Relaxed structures from a DFT study of the aqueous cleavage of the Ge-O bond of Ge(OH)3-OSi(OH)3 (a cluster model of SiGe's oxide) by water; 3 further explicit waters

They can include metastable forms and fragments. Learned potentials proposed many of the starting structures.

The reactants' complex (1 Ge, 14 H, 11 O and 1 Si atoms, singlet), relaxed in B3LYP-D4 in a continuum of water:
27
pbc="F F F"
O 0.103 0.196 -1.879
Si 1.065 1.331 -1.198
O 2.561 0.729 -0.981
O 1.154 2.592 -2.234
O 0.418 1.843 0.215
Ge -0.319 1.219 1.685
O -2.064 1.465 1.393
O 0.064 -0.474 2.015
O 0.343 2.241 2.966
O -2.431 0.043 -0.972
O -1.355 -2.128 0.475
O 0.761 -2.444 -1.304
O 2.418 -1.392 0.69
H -0.86 0.182 -1.631
H 2.629 -0.035 -0.346
H 1.706 3.354 -2.003
H -2.619 1.136 2.12
H -0.502 -1.105 1.473
H 0.073 1.954 3.855
H -3.212 0.213 -1.521
H -2.499 0.639 -0.193
H -1.883 -1.493 -0.055
H -0.649 -2.415 -0.148
H 0.875 -3.056 -2.046
H 0.577 -1.56 -1.697
H 1.947 -1.948 0.033
H 1.701 -1.087 1.288

The products' complex (1 Ge, 14 H, 11 O and 1 Si atoms, singlet), relaxed in B3LYP-D4 in a continuum of water:
27
pbc="F F F"
O -2.061 2.143 2.595
Si -1.002 1.229 1.742
O -0.728 2.129 0.405
O -1.609 -0.24 1.315
O 0.31 0.957 2.666
Ge 0.275 -1.034 -1.63
O 0.164 -1.845 -0.052
O 0.664 0.686 -1.496
O 1.537 -1.848 -2.567
O -3.335 -0.194 -0.712
O -1.302 -0.981 -2.463
O 2.175 -0.66 1.599
O 3.112 1.077 -0.403
H -2.318 1.847 3.48
H -0.267 1.673 -0.338
H -2.33 -0.239 0.623
H -0.515 -1.396 0.513
H 1.579 0.841 -1.142
H 1.544 -2.81 -2.431
H -2.696 -0.479 -1.404
H -4.018 -0.883 -0.697
H -1.56 -1.84 -2.838
H 1.021 0.353 2.313
H 2.606 -0.072 0.941
H 1.59 -1.228 1.055
H 3.876 0.822 -0.946
H 3.289 1.992 -0.128

An intermediate (1 Ge, 14 H, 11 O and 1 Si atoms, singlet), relaxed in B3LYP-D4 in a continuum of water:
27
pbc="F F F"
O -2.378 -0.545 -1.618
Si -2.237 1.037 -1.147
O -3.166 2.018 -2.074
O -2.823 1.276 0.355
O -0.664 1.355 -1.3
Ge 0.918 0.478 -0.945
O 1.087 1.265 0.667
O 1.818 1.134 -2.345
O 0.284 -1.206 -1.023
O -0.054 -2.067 1.62
O 2.655 -1.849 1.67
O 2.759 -0.421 -0.509
O -1.017 0.525 2.241
H -3.2 -1.026 -1.442
H -3.059 1.975 -3.036
H -2.239 1.009 1.11
H 1.944 1.092 1.087
H 1.221 1.679 -2.882
H -0.652 -1.194 -1.321
H 0.004 -1.862 0.659
H -0.45 -1.252 1.997
H 2.971 -1.339 2.432
H 1.674 -1.943 1.798
H 2.755 -1.002 0.325
H 3.107 -0.965 -1.234
H -1.053 0.941 3.116
H -0.208 0.884 1.799

An intermediate (1 Ge, 14 H, 11 O and 1 Si atoms, singlet), relaxed in B3LYP-D4 in a continuum of water:
27
pbc="F F F"
O -2.377 -0.537 -1.681
Si -2.182 1.023 -1.144
O -3.127 2.06 -1.997
O -2.755 1.19 0.378
O -0.616 1.317 -1.313
Ge 1.024 0.439 -0.952
O 1.098 1.367 0.622
O 1.717 1.065 -2.498
O 0.228 -1.222 -0.945
O 0.093 -1.958 1.492
O 2.606 -1.756 1.757
O 2.678 -0.347 -0.492
O -0.843 0.376 2.187
H -3.2 -1.008 -1.484
H -3.026 2.081 -2.96
H -2.162 0.888 1.108
H 1.953 1.205 1.053
H 1.023 1.542 -2.981
H -0.69 -1.185 -1.294
H 0.093 -1.753 0.477
H -0.325 -1.128 1.898
H 2.901 -1.191 2.488
H 1.105 -1.915 1.727
H 2.717 -1.206 0.923
H 3.029 -0.888 -1.215
H -0.866 0.684 3.107
H -0.096 0.859 1.737

An intermediate (1 Ge, 14 H, 11 O and 1 Si atoms, singlet), relaxed in B3LYP-D4 in a continuum of water:
27
pbc="F F F"
O 1.747 1.338 1.227
Si 1.175 1.667 -0.254
O 0.459 3.133 -0.195
O 2.358 1.696 -1.376
O 0.055 0.519 -0.696
Ge 0.296 -1.478 -1.33
O 0.458 -3.202 -1.944
O 2.039 -1.019 -1.308
O -0.759 -0.935 -2.671
O 0.123 -0.39 2.47
O -2.097 1.233 2.507
O -2.366 1.1 -0.174
O -0.467 -1.829 0.271
H 1.217 0.706 1.784
H 0.148 3.539 -1.019
H 2.611 0.783 -1.629
H 1.01 -3.748 -1.363
H 2.585 -1.744 -1.652
H -0.947 -1.687 -3.255
H -1.292 0.67 2.603
H 0.414 -0.944 3.211
H -2.959 0.362 -0.381
H -1.819 2.121 2.778
H -2.357 1.167 0.82
H -0.939 0.734 -0.514
H -0.612 -2.784 0.371
H -0.081 -1.007 1.719
